Relaxed crystal structures

K2EuTa2O7 (I4/mmm), relaxed in r2SCAN:
{"group": "I4/mmm", "cell": {"a": 3.977, "c": 21.747}, "sites": [["K", "4e", 0, 0, 0.1931], ["Eu", "2a", 0, 0, 0], ["Ta", "4e", 0, 0, 0.4035], ["O", "2b", 0, 0, 0.5], ["O", "4e", 0, 0, 0.3183], ["O", "8g", 0, 0.5, 0.0865]]}

EuTa2O6 (P-31m), relaxed in PBE:
{"group": "P-31m", "cell": {"a": 5.336, "c": 5.273}, "sites": [["Eu", "1a", 0, 0, 0], ["Ta", "2d", "1/3", "2/3", 0.5], ["O", "6k", 0.3751, 0, 0.291]]}

EuTa2O6 (P-31m), relaxed in r2SCAN:
{"group": "P-31m", "cell": {"a": 5.307, "c": 5.217}, "sites": [["Eu", "1a", 0, 0, 0], ["Ta", "2d", "1/3", "2/3", 0.5], ["O", "6k", 0.3771, 0, 0.2903]]}

K3Eu2TaO6 (C2/m), relaxed in r2SCAN:
{"group": "C2/m", "cell": {"a": 6.038, "b": 10.451, "c": 6.455, "beta": 108.29}, "sites": [["Ta", "2a", 0, 0, 0], ["Eu", "4g", 0, 0.3333, 0], ["K", "2d", 0, 0.5, 0.5], ["K", "4h", 0, 0.1652, 0.5], ["O", "4i", 0.7837, 0, 0.1867], ["O", "8j", 0.2022, 0.1396, 0.1878]]}

KEu2TaO5 (Immm), relaxed in PBE:
{"group": "Immm", "cell": {"a": 4.025, "b": 6.157, "c": 11.41}, "sites": [["Ta", "2a", 0, 0, 0], ["K", "2c", 0.5, 0.5, 0], ["Eu", "4j", 0.5, 0, 0.2228], ["O", "8l", 0, 0.2207, 0.1316], ["O", "2b", 0.5, 0, 0]]}

K3Eu2TaO6 (C2/m), relaxed in PBE:
{"group": "C2/m", "cell": {"a": 6.675, "b": 10.671, "c": 5.926, "beta": 110.97}, "sites": [["Ta", "2a", 0, 0, 0], ["K", "4g", 0, 0.342, 0], ["K", "2d", 0, 0.5, 0.5], ["Eu", "4h", 0, 0.1649, 0.5], ["O", "4i", 0.8267, 0, 0.227], ["O", "8j", 0.1886, 0.136, 0.2198]]}

EuTa2O6 (C2/m), relaxed in PBE:
{"group": "C2/m", "cell": {"a": 10.131, "b": 3.886, "c": 7.543, "beta": 115.91}, "sites": [["Eu", "2a", 0, 0, 0], ["Ta", "4i", 0.8234, 0, 0.3829], ["O", "4i", 0.9834, 0, 0.32], ["O", "4i", 0.6679, 0, 0.1346], ["O", "4i", 0.2996, 0, 0.4356]]}
